Relaxed crystal structures

MoO3 (Cc), relaxed in r2SCAN+U:
{"group": "Ia", "cell": {"a": 5.411, "b": 5.27, "c": 22.692, "beta": 88.77}, "sites": [["Mo", "4a", 0.05, 0.25, 0.0084], ["Mo", "4a", 0.0393, 0.2642, 0.175], ["Mo", "4a", 0.0373, 0.2499, 0.3419], ["O", "4a", 0.215, 0.5364, 0.0119], ["O", "4a", -0.2141, -0.0358, -0.0116], ["O", "4a", 0.0062, 0.1799, 0.0835], ["O", "4a", 0.2138, 0.5358, 0.1553], ["O", "4a", -0.2295, -0.0328, 0.1781], ["O", "4a", -0.0181, 0.319, 0.2504], ["O", "4a", 0.2023, 0.5365, 0.3452], ["O", "4a", -0.2261, -0.0363, 0.322], ["O", "4a", -0.0059, 0.1798, 0.417]]}

Mo2O5 (Cmm2), relaxed in r2SCAN+U:
{"group": "Cmm2", "cell": {"a": 12.384, "b": 3.9, "c": 3.975}, "sites": [["Mo", "4d", 0.1502, 0, 0.075], ["O", "2a", 0, 0, -0.0066], ["O", "4d", 0.3172, 0, -0.003], ["O", "4d", 0.1518, 0, 0.5053]]}

MoO3 (C2), relaxed in r2SCAN+U:
{"group": "I2", "cell": {"a": 5.479, "b": 5.489, "c": 21.917, "beta": 89.66}, "sites": [["Mo", "4c", -0.0032, 0.056, 0.0857], ["Mo", "4c", 0.5111, 0.556, 0.081], ["Mo", "4c", -0.0064, 0.0566, 0.2477], ["O", "2a", 0, 0.0295, 0], ["O", "2b", 0.5, 0.4324, 0], ["O", "4c", 0.2139, 0.2832, 0.0917], ["O", "4c", -0.2181, -0.2822, 0.0747], ["O", "4c", 0.2942, -0.2171, 0.074], ["O", "4c", -0.2737, 0.2176, 0.0929], ["O", "4c", 0.0128, -0.0661, 0.1667], ["O", "4c", 0.5033, 0.53, 0.1666], ["O", "4c", 0.2094, 0.2849, 0.2411], ["O", "4c", -0.2224, -0.283, 0.259]]}

MoO3 (Ama2), relaxed in r2SCAN+U:
{"group": "Ama2", "cell": {"a": 3.687, "b": 14.559, "c": 3.879}, "sites": [["Mo", "4b", 0.25, 0.1019, 0.067], ["O", "4b", 0.25, 0.436, 0.5061], ["O", "4b", 0.25, 0.086, 0.5159], ["O", "4b", 0.25, 0.2159, 0.0264]]}
